Relaxed structures: monolayer SnO on Pd(100)

The learned potential PET-MAD placed the sheet on the contact. DFT then relaxed the sheet and the contact's outer planes.

The sheet on a slab of the contact (O10Pd45Sn10), relaxed in r2SCAN+rVV10:
65
Lattice="3.7549 7.5097 0 -7.5097 3.7549 0 0 0 26.1366" pbc="T T F"
Pd 0 0 7.057
Pd -2.503 1.252 7.057
Pd -5.006 2.503 7.057
Pd 1.252 2.503 7.057
Pd -1.252 3.755 7.057
Pd -3.755 5.006 7.057
Pd 2.503 5.007 7.057
Pd 0 6.258 7.057
Pd -2.503 7.51 7.057
Pd -0.626 1.877 8.924
Pd -3.129 3.129 8.924
Pd -5.632 4.381 8.924
Pd 0.626 4.381 8.924
Pd -1.877 5.632 8.924
Pd -4.381 6.884 8.924
Pd 1.877 6.884 8.924
Pd -0.626 8.136 8.924
Pd -3.129 9.387 8.924
Pd 0 0 10.792
Pd -2.503 1.252 10.792
Pd -5.006 2.503 10.792
Pd 1.252 2.503 10.792
Pd -1.252 3.755 10.792
Pd -3.755 5.006 10.792
Pd 2.503 5.007 10.792
Pd 0 6.258 10.792
Pd -2.503 7.51 10.792
Pd -0.626 1.877 12.688
Pd -3.129 3.129 12.688
Pd -5.632 4.381 12.688
Pd 0.626 4.381 12.688
Pd -1.877 5.632 12.688
Pd -4.381 6.884 12.688
Pd 1.877 6.884 12.688
Pd -0.626 8.136 12.688
Pd -3.129 9.387 12.688
Pd -2.534 1.391 14.537
Pd -2.456 7.372 14.538
Pd -3.84 4.957 14.644
Pd 3.645 7.513 14.625
Pd 1.246 2.505 14.654
Pd -1.182 3.82 14.667
Pd -4.896 8.743 14.652
Pd 0.113 6.299 14.762
Pd -1.362 9.984 14.77
Sn -6.128 4.405 16.618
Sn 1.001 4.382 16.596
Sn -2.556 4.385 16.788
Sn 1.141 8.022 16.834
Sn -2.547 8.286 16.823
O 1.193 2.515 17.845
O -0.745 0.586 17.861
O -2.59 2.498 17.894
O -4.401 4.426 17.932
O -0.726 4.356 17.939
O -2.547 6.285 17.879
O -4.389 8.21 17.88
O 1.124 6.207 17.96
O -0.7 8.154 17.997
O -2.512 10.104 17.951
Sn -0.671 2.428 19.039
Sn -4.453 6.357 19.039
Sn -4.405 2.555 19.131
Sn -0.741 6.234 19.128
Sn 3.059 6.28 19.077

The sheet on a slab of the contact (O10Pd54Sn10), relaxed in r2SCAN+rVV10:
74
Lattice="3.7549 7.5097 0 -7.5097 3.7549 0 0 0 28.0385" pbc="T T F"
Pd -0.626 1.877 7.077
Pd -3.129 3.129 7.077
Pd -5.632 4.381 7.077
Pd 0.626 4.381 7.077
Pd -1.877 5.632 7.077
Pd -4.381 6.884 7.077
Pd 1.877 6.884 7.077
Pd -0.626 8.136 7.077
Pd -3.129 9.387 7.077
Pd 0 0 8.946
Pd -2.503 1.252 8.946
Pd -5.006 2.503 8.946
Pd 1.252 2.503 8.946
Pd -1.252 3.755 8.946
Pd -3.755 5.006 8.946
Pd 2.503 5.007 8.946
Pd 0 6.258 8.946
Pd -2.503 7.51 8.946
Pd -0.626 1.877 10.81
Pd -3.129 3.129 10.81
Pd -5.632 4.381 10.81
Pd 0.626 4.381 10.81
Pd -1.877 5.632 10.81
Pd -4.381 6.884 10.81
Pd 1.877 6.884 10.81
Pd -0.626 8.136 10.81
Pd -3.129 9.387 10.81
Pd 0 0 12.681
Pd -2.503 1.252 12.681
Pd -5.006 2.503 12.681
Pd 1.252 2.503 12.681
Pd -1.252 3.755 12.681
Pd -3.755 5.006 12.681
Pd 2.503 5.007 12.681
Pd 0 6.258 12.681
Pd -2.503 7.51 12.681
Pd -0.626 1.877 14.585
Pd -3.129 3.129 14.585
Pd -5.632 4.381 14.585
Pd 0.626 4.381 14.585
Pd -1.877 5.632 14.585
Pd -4.381 6.884 14.585
Pd 1.877 6.884 14.585
Pd -0.626 8.136 14.585
Pd -3.129 9.387 14.585
Pd -6.213 6.118 16.431
Pd -2.527 7.652 16.428
Pd -0.111 6.257 16.519
Pd 3.663 7.462 16.537
Pd 1.243 8.764 16.546
Pd -4.938 2.572 16.563
Pd -1.138 3.737 16.552
Pd 2.393 4.973 16.671
Pd -3.642 5.056 16.658
Sn -2.777 3.136 18.477
Sn 1.379 6.915 18.504
Sn 1.192 3.296 18.708
Sn -2.637 6.774 18.724
Sn -2.569 10.647 18.678
O -0.764 6.848 19.742
O 1.18 8.779 19.729
O -4.498 3.107 19.83
O -0.645 3.216 19.767
O -6.317 5.042 19.761
O 1.231 5.111 19.841
O 3.099 6.938 19.825
O -2.607 8.76 19.781
O -2.652 4.96 19.851
O -4.475 6.91 19.889
Sn -0.71 1.362 20.924
Sn -0.685 8.687 20.924
Sn -4.516 4.989 21.017
Sn -0.713 5.039 20.963
Sn -4.419 8.821 21.023
